Relaxed point defects in SbKAc2Te2 (P-3m1)

Each is one defect in a periodic cell, named by the atoms that it adds and removes. Nearby atoms may have rearranged, and its site needn't be the most stable one. Unless it was free, the lattice is the bulk crystal's, which may come from another functional.

Ac in place of one Sb atom (Ac17K8Sb7Te16, charge +2, atomic moments summing to 0.7 μB), loosely relaxed in r2SCAN+rVV10:
48
Lattice="-4.8061 -8.3245 0 -9.6123 0 0 0 0 -24.043" pbc="T T T"
Sb -9.209 -8.279 -24.018
Sb -11.776 -3.832 -24.025
Ac -4.767 -5.507 -22.102
Ac -7.158 -1.365 -22.092
Ac -9.457 -5.455 -22.023
Ac -2.517 -1.45 -21.513
Te -11.954 -6.894 -20.38
Te -7.098 -6.835 -20.167
Te -9.473 -2.729 -20.161
Te -4.994 -2.874 -20.131
K -14.337 -8.277 -17.921
K -9.656 -8.289 -17.918
K -12.01 -4.217 -17.917
K -7.25 -4.187 -17.829
Te -2.402 -1.388 -15.882
Te -9.639 -5.566 -15.814
Te -4.804 -5.552 -15.807
Te -7.207 -1.385 -15.809
Ac -7.225 -6.953 -13.992
Ac -12.026 -6.945 -13.961
Ac -9.63 -2.783 -13.993
Ac -4.8 -2.773 -13.981
Sb -7.227 -4.176 -12.041
Sb -2.412 -4.168 -12.017
Sb -4.817 -0.006 -12.016
Sb -0.027 -0.018 -12.038
Ac -9.622 -5.555 -10.069
Ac -4.829 -5.58 -10.106
Ac -7.245 -1.397 -10.105
Ac -2.411 -1.392 -10.088
Te -4.847 -2.802 -8.284
Te -7.222 -6.955 -8.199
Te -12.034 -6.95 -8.236
Te -9.635 -2.776 -8.197
K -7.166 -4.139 -6.191
K -2.546 -4.108 -6.206
K -4.826 -0.157 -6.208
K -14.381 -8.301 -6.102
Te -9.844 -5.694 -4.292
Te -2.256 -1.301 -3.662
Te -4.684 -5.654 -3.597
Te -7.24 -1.228 -3.598
Ac -7.519 -6.565 -2.355
Ac -9.452 -3.233 -2.371
Ac -4.713 -2.716 -1.918
Ac -11.78 -6.798 -1.824
Ac -0.766 -0.45 -0.687
Sb -7.144 -4.111 -0.063

Ac in place of one Sb atom (Ac17K8Sb7Te16, charge +4), loosely relaxed in r2SCAN+rVV10:
48
Lattice="-4.8061 -8.3245 0 -9.6123 0 0 0 0 -24.043" pbc="T T T"
Sb -11.771 -4.296 -23.977
Ac -7.115 -1.435 -22.09
Ac -9.357 -5.69 -22.024
Ac -4.458 -5.383 -21.746
Ac -2.358 -1.769 -21.748
Te -6.81 -7.164 -20.544
Te -11.764 -7.071 -20.244
Te -9.369 -2.916 -20.249
Te -4.864 -2.717 -20.023
K -11.959 -4.195 -17.852
K -9.536 -0.042 -17.912
K -9.587 -8.287 -17.81
K -7.221 -4.207 -17.817
Te -4.813 -5.55 -15.864
Te -2.408 -1.378 -15.866
Te -9.641 -5.534 -15.818
Te -7.226 -1.383 -15.821
Ac -12.053 -6.921 -13.993
Ac -7.24 -6.92 -14.024
Ac -9.655 -2.755 -13.997
Ac -4.827 -2.763 -14.01
Sb -4.895 -8.289 -12.052
Sb -9.657 -8.3 -12.044
Sb -7.273 -4.153 -12.049
Sb -2.465 -4.144 -12.013
Ac -9.677 -5.536 -10.068
Ac -4.911 -5.532 -10.093
Ac -7.326 -1.342 -10.141
Ac -2.478 -1.345 -10.088
Te -12.123 -6.904 -8.264
Te -4.966 -2.699 -8.323
Te -9.713 -2.748 -8.244
Te -7.272 -6.924 -8.103
K -2.707 -4.035 -6.412
K -9.797 -8.319 -6.275
K -7.296 -4.033 -6.263
K -9.566 -0.05 -6.127
Te -10.276 -5.091 -4.108
Te -6.95 -1.529 -3.688
Te -4.764 -5.907 -3.444
Te -2.017 -1.188 -3.36
Ac -7.864 -6.525 -2.905
Ac -11.754 -7.085 -1.903
Ac -9.316 -2.927 -1.876
Ac -4.524 -2.918 -1.922
Ac -5.919 -7.679 -0.518
Sb -6.891 -4.458 -0.05
Sb -4.411 -0.052 -0.096

Ac in place of one Sb atom (Ac17K8Sb7Te16, charge -2), relaxed in r2SCAN+rVV10:
48
Lattice="-4.8061 -8.3245 0 -9.6123 0 0 0 0 -24.043" pbc="T T T"
Ac -14.396 -8.309 -24.025
Ac -9.621 -5.555 -22.123
Ac -4.813 -5.457 -22.019
Ac -7.141 -1.441 -22.028
Ac -2.457 -1.421 -22.049
Te -11.998 -6.925 -20.2
Te -7.242 -6.915 -20.184
Te -9.603 -2.818 -20.181
Te -4.78 -2.759 -20.121
K -0.004 -0.005 -18.102
K -9.611 -8.273 -18.033
K -11.966 -4.183 -18.034
K -7.233 -4.179 -18.035
Te -4.793 -5.555 -15.823
Te -9.597 -5.547 -15.793
Te -7.201 -1.384 -15.822
Te -2.386 -1.384 -15.816
Ac -12.022 -6.935 -13.978
Ac -7.206 -6.934 -13.976
Ac -9.613 -2.766 -13.975
Ac -4.808 -2.771 -13.989
Sb -7.206 -4.161 -12.025
Sb -2.405 -4.163 -12.027
Sb -4.808 -0.003 -12.026
Sb -0.002 -0.002 -12.024
Ac -9.609 -5.553 -10.066
Ac -4.805 -5.56 -10.077
Ac -7.214 -1.392 -10.074
Ac -2.399 -1.392 -10.069
Te -4.824 -2.779 -8.251
Te -12.029 -6.939 -8.233
Te -7.218 -6.939 -8.23
Te -9.627 -2.774 -8.23
K -7.188 -4.148 -6.014
K -2.45 -4.148 -6.017
K -9.608 -0.001 -5.956
K -4.81 -0.045 -6.016
Te -9.63 -5.554 -3.919
Te -4.817 -5.514 -3.872
Te -7.18 -1.41 -3.87
Te -2.426 -1.408 -3.869
Ac -11.953 -6.902 -2.018
Ac -7.271 -6.911 -2.026
Ac -9.615 -2.842 -2.02
Ac -4.802 -2.776 -1.938
Sb -7.209 -4.17 -0.008
Sb -2.407 -4.168 -0.007
Sb -4.811 -0.004 -0.006

Ac in place of one Sb atom (Ac17K8Sb7Te16, charge +3, atomic moments summing to 0.3 μB), relaxed in r2SCAN+rVV10:
48
Lattice="-4.8061 -8.3245 0 -9.6123 0 0 0 0 -24.043" pbc="T T T"
Sb -11.804 -4.367 -23.979
Ac -7.109 -1.433 -22.102
Ac -9.368 -5.704 -22.049
Ac -2.345 -1.777 -21.797
Ac -4.478 -5.393 -21.739
Te -6.846 -7.17 -20.521
Te -9.36 -2.925 -20.264
Te -11.776 -7.078 -20.238
Te -4.866 -2.712 -20.05
K -9.53 -0.053 -17.883
K -9.581 -8.294 -17.814
K -11.965 -4.192 -17.83
K -7.215 -4.213 -17.82
Te -4.817 -5.554 -15.851
Te -2.411 -1.377 -15.853
Te -9.64 -5.536 -15.816
Te -7.22 -1.388 -15.814
Ac -12.055 -6.925 -13.973
Ac -7.248 -6.921 -13.994
Ac -9.656 -2.757 -13.976
Ac -4.833 -2.766 -13.985
Sb -4.89 -8.287 -12.054
Sb -9.66 -8.3 -12.042
Sb -7.27 -4.148 -12.049
Sb -2.461 -4.145 -12.019
Ac -7.323 -1.339 -10.155
Ac -9.672 -5.529 -10.091
Ac -4.901 -5.527 -10.116
Ac -2.472 -1.345 -10.111
Te -12.119 -6.897 -8.27
Te -9.716 -2.743 -8.256
Te -4.96 -2.697 -8.33
Te -7.265 -6.922 -8.132
K -2.707 -4.028 -6.403
K -9.774 -8.304 -6.285
K -7.299 -4.045 -6.284
K -9.558 -0.052 -6.139
Te -10.261 -5.024 -4.089
Te -6.924 -1.577 -3.692
Te -4.763 -5.912 -3.466
Te -2.067 -1.158 -3.392
Ac -7.857 -6.468 -2.841
Ac -11.765 -7.125 -1.919
Ac -4.518 -2.936 -1.914
Ac -9.355 -2.83 -1.802
Ac -5.843 -7.684 -0.518
Sb -4.403 -0.07 -0.094
Sb -6.916 -4.462 -0.048

Ac in place of one Sb atom (Ac17K8Sb7Te16, charge +1, atomic moments summing to 1.1 μB), relaxed in r2SCAN+rVV10:
48
Lattice="-4.8061 -8.3245 0 -9.6123 0 0 0 0 -24.043" pbc="T T T"
Sb -9.279 -8.276 -24.027
Sb -11.839 -3.944 -24.034
Ac -9.493 -5.464 -22.081
Ac -4.747 -5.495 -22.114
Ac -7.17 -1.327 -22.125
Ac -2.653 -1.516 -21.494
Te -11.954 -6.882 -20.333
Te -7.128 -6.873 -20.21
Te -9.521 -2.74 -20.193
Te -5.063 -2.9 -20.058
K -14.342 -8.28 -17.98
K -9.652 -8.291 -17.952
K -12.005 -4.205 -17.952
K -7.298 -4.212 -17.866
Te -2.398 -1.384 -15.869
Te -9.64 -5.566 -15.805
Te -4.808 -5.55 -15.814
Te -7.209 -1.385 -15.813
Ac -12.027 -6.942 -13.967
Ac -7.219 -6.948 -13.993
Ac -9.625 -2.777 -13.993
Ac -4.799 -2.77 -13.991
Sb -7.219 -4.169 -12.042
Sb -2.406 -4.163 -12.023
Sb -4.809 0 -12.025
Sb -0.02 -0.01 -12.036
Ac -4.816 -5.564 -10.09
Ac -9.612 -5.549 -10.064
Ac -7.227 -1.387 -10.093
Ac -2.408 -1.387 -10.081
Te -4.829 -2.784 -8.277
Te -12.014 -6.937 -8.24
Te -7.201 -6.948 -8.215
Te -9.617 -2.758 -8.219
K -2.467 -4.065 -6.157
K -14.346 -8.282 -6.056
K -7.165 -4.134 -6.135
K -4.762 -0.111 -6.146
Te -9.81 -5.679 -4.132
Te -4.678 -5.453 -3.846
Te -7.083 -1.336 -3.818
Te -2.209 -1.264 -3.647
Ac -9.387 -3.118 -2.358
Ac -7.328 -6.578 -2.297
Ac -4.685 -2.707 -1.961
Ac -12.033 -6.94 -1.874
Ac -0.895 -0.647 -0.353
Sb -7.142 -4.066 -0.055

Ac in place of one K atom (Ac17K7Sb8Te16, charge +2), loosely relaxed in r2SCAN+rVV10:
48
Lattice="-4.8061 -8.3245 0 -9.6123 0 0 0 0 -24.043" pbc="T T T"
Sb -9.612 -0.002 -23.991
Sb -9.614 -8.286 -23.948
Sb -11.982 -4.185 -23.949
Sb -7.242 -4.183 -23.947
Ac -4.801 -5.528 -22.09
Ac -7.182 -1.401 -22.092
Ac -2.416 -1.399 -22.081
Ac -9.603 -5.548 -22.046
Te -4.811 -2.784 -20.22
Te -12.09 -6.981 -20.104
Te -7.143 -6.984 -20.104
Te -9.62 -2.696 -20.103
K -7.209 -4.165 -18.036
K -2.405 -4.164 -18.037
Ac -9.611 -0.002 -18.035
K -4.806 -0.003 -18.036
Te -4.8 -5.632 -15.968
Te -7.274 -1.345 -15.968
Te -2.33 -1.349 -15.969
Te -9.609 -5.551 -15.855
Ac -12.004 -6.931 -13.992
Ac -7.236 -6.927 -13.982
Ac -9.616 -2.802 -13.984
Ac -4.815 -2.78 -14.028
Sb -7.175 -4.146 -12.124
Sb -2.437 -4.144 -12.125
Sb -4.804 -0.042 -12.124
Sb -0.001 -0.002 -12.085
Ac -9.622 -5.554 -10.106
Ac -4.815 -5.555 -10.081
Ac -7.22 -1.391 -10.08
Ac -2.415 -1.395 -10.084
Te -12.002 -6.931 -8.287
Te -7.23 -6.931 -8.29
Te -9.616 -2.799 -8.287
Te -4.813 -2.779 -8.265
K -12.014 -4.164 -6.015
K -7.208 -4.164 -6.016
K -9.612 -0.002 -6.017
K -4.806 -0.001 -6.016
Te -9.602 -5.549 -3.767
Te -4.802 -5.529 -3.743
Te -7.189 -1.397 -3.742
Te -2.417 -1.398 -3.744
Ac -12 -6.932 -1.947
Ac -7.199 -6.936 -1.95
Ac -9.603 -2.775 -1.949
Ac -4.797 -2.773 -1.923

Ac in place of one K atom (Ac17K7Sb8Te16, charge +1, atomic moments summing to 0.2 μB), relaxed in r2SCAN+rVV10:
48
Lattice="-4.8061 -8.3245 0 -9.6123 0 0 0 0 -24.043" pbc="T T T"
Sb -7.239 -4.182 -23.953
Sb -9.612 -0.001 -23.981
Sb -9.61 -8.293 -23.945
Sb -11.978 -4.182 -23.945
Ac -4.8 -5.525 -22.083
Ac -7.19 -1.398 -22.074
Ac -2.415 -1.4 -22.08
Ac -9.606 -5.55 -22.04
Te -4.818 -2.778 -20.211
Te -12.091 -6.972 -20.105
Te -7.144 -6.986 -20.095
Te -9.628 -2.701 -20.094
K -12.016 -4.165 -18.036
K -7.209 -4.166 -18.036
K -4.807 -0.002 -18.036
Ac 0 -0.001 -18.036
Te -4.789 -5.627 -15.977
Te -2.327 -1.357 -15.969
Te -7.276 -1.345 -15.979
Te -9.6 -5.552 -15.86
Ac -12.004 -6.93 -13.994
Ac -7.228 -6.931 -13.999
Ac -9.618 -2.803 -13.989
Ac -4.813 -2.778 -14.034
Sb -7.18 -4.146 -12.119
Sb -2.44 -4.147 -12.129
Sb -9.612 -0.002 -12.092
Sb -4.81 -0.035 -12.13
Ac -9.615 -5.56 -10.132
Ac -4.811 -5.56 -10.107
Ac -7.212 -1.393 -10.112
Ac -2.411 -1.395 -10.11
Te -12.009 -6.93 -8.287
Te -7.231 -6.933 -8.298
Te -9.621 -2.793 -8.3
Te -4.816 -2.78 -8.27
K -12.014 -4.165 -6.015
K -7.209 -4.165 -6.016
K -4.806 -0.002 -6.016
K 0 -0.002 -6.016
Te -9.6 -5.55 -3.759
Te -4.797 -5.536 -3.733
Te -7.186 -1.396 -3.735
Te -2.41 -1.399 -3.744
Ac -12.008 -6.934 -1.922
Ac -7.205 -6.935 -1.918
Ac -9.607 -2.768 -1.924
Ac -4.804 -2.77 -1.899

Sb in place of one Te atom (Ac36K18Sb19Te35, charge -1), relaxed in r2SCAN+rVV10:
108
Lattice="14.4184 0 0 7.2092 12.4867 0 0 0 24.043" pbc="T T T"
Ac 9.606 2.778 1.936
Ac 7.206 6.935 1.937
Ac 12.003 6.932 1.935
Ac 4.752 2.746 2.011
Ac 14.456 2.745 2.007
Ac 16.816 6.932 1.952
Ac 9.604 11.149 2.007
Ac 14.409 11.1 1.952
Ac 19.222 11.101 1.952
Sb 2.393 1.384 3.756
Te 7.24 1.381 3.791
Te 11.973 1.382 3.791
Te 9.605 5.549 3.79
Te 4.813 5.582 3.792
Te 14.402 5.582 3.79
Te 7.179 9.684 3.792
Te 12.035 9.684 3.791
Te 16.817 9.711 3.787
K 0.022 0.017 5.933
K 4.769 0.017 5.932
K 2.398 4.124 5.932
K 7.195 4.156 5.971
K 12.015 4.157 5.968
K 9.605 8.332 5.967
K 14.413 8.323 5.975
K 19.213 8.325 5.977
K 16.814 12.481 5.977
Te 4.805 2.776 8.214
Te 9.607 2.774 8.2
Te 14.405 2.776 8.21
Te 7.204 6.937 8.199
Te 12.006 6.934 8.198
Te 16.813 6.934 8.192
Te 9.604 11.091 8.209
Te 14.41 11.096 8.192
Te 19.219 11.098 8.193
Ac 2.395 1.385 10.024
Ac 7.203 1.382 10.028
Ac 12.01 1.383 10.029
Ac 9.605 5.548 10.03
Ac 14.413 5.549 10.028
Ac 4.797 5.55 10.028
Ac 7.201 9.712 10.029
Ac 12.009 9.712 10.027
Ac 16.815 9.71 10.023
Sb 7.201 4.159 11.995
Sb 12.009 4.161 11.997
Sb 16.814 4.161 11.998
Sb 9.606 8.323 11.997
Sb 14.413 8.325 11.995
Sb 19.216 8.325 11.996
Sb 12.008 12.484 11.998
Sb 16.816 12.483 11.995
Sb 21.622 12.485 12
Ac 4.798 2.773 13.96
Ac 9.605 2.774 13.958
Ac 14.411 2.773 13.962
Ac 7.202 6.935 13.958
Ac 12.01 6.937 13.96
Ac 16.815 6.936 13.958
Ac 9.606 11.096 13.962
Ac 14.413 11.098 13.959
Ac 19.218 11.099 13.959
Te 2.394 1.384 15.8
Te 7.203 1.386 15.795
Te 12.005 1.385 15.795
Te 4.8 5.549 15.795
Te 9.606 5.55 15.792
Te 14.414 5.549 15.796
Te 7.2 9.708 15.794
Te 12.012 9.712 15.797
Te 16.818 9.711 15.793
K 9.603 0 18.03
K 7.204 4.161 18.03
K 12.005 4.163 18.029
K 16.814 4.162 18.031
K 9.605 8.319 18.029
K 14.41 8.322 18.029
K 19.219 8.32 18.029
K 12.01 12.484 18.031
K 21.616 12.482 18.03
Te 4.795 2.77 20.215
Te 9.606 2.772 20.215
Te 14.412 2.772 20.212
Te 7.202 6.937 20.214
Te 12.009 6.936 20.213
Te 16.813 6.939 20.212
Te 9.605 11.099 20.213
Te 14.413 11.094 20.212
Te 19.213 11.094 20.21
Ac 2.395 1.385 22.08
Ac 7.197 1.388 22.07
Ac 12.014 1.388 22.068
Ac 4.799 5.542 22.07
Ac 9.604 5.547 22.07
Ac 14.41 5.542 22.07
Ac 7.207 9.712 22.068
Ac 12.002 9.711 22.07
Ac 16.813 9.71 22.062
Sb 7.199 4.16 24.016
Sb 12.012 4.159 24.016
Sb 16.815 4.178 24.007
Sb 9.605 8.326 24.018
Sb 14.413 8.323 24.022
Sb 19.215 8.326 24.019
Sb 12.023 12.477 24.008
Sb 16.816 12.482 24.02
Sb 21.607 12.476 24.006
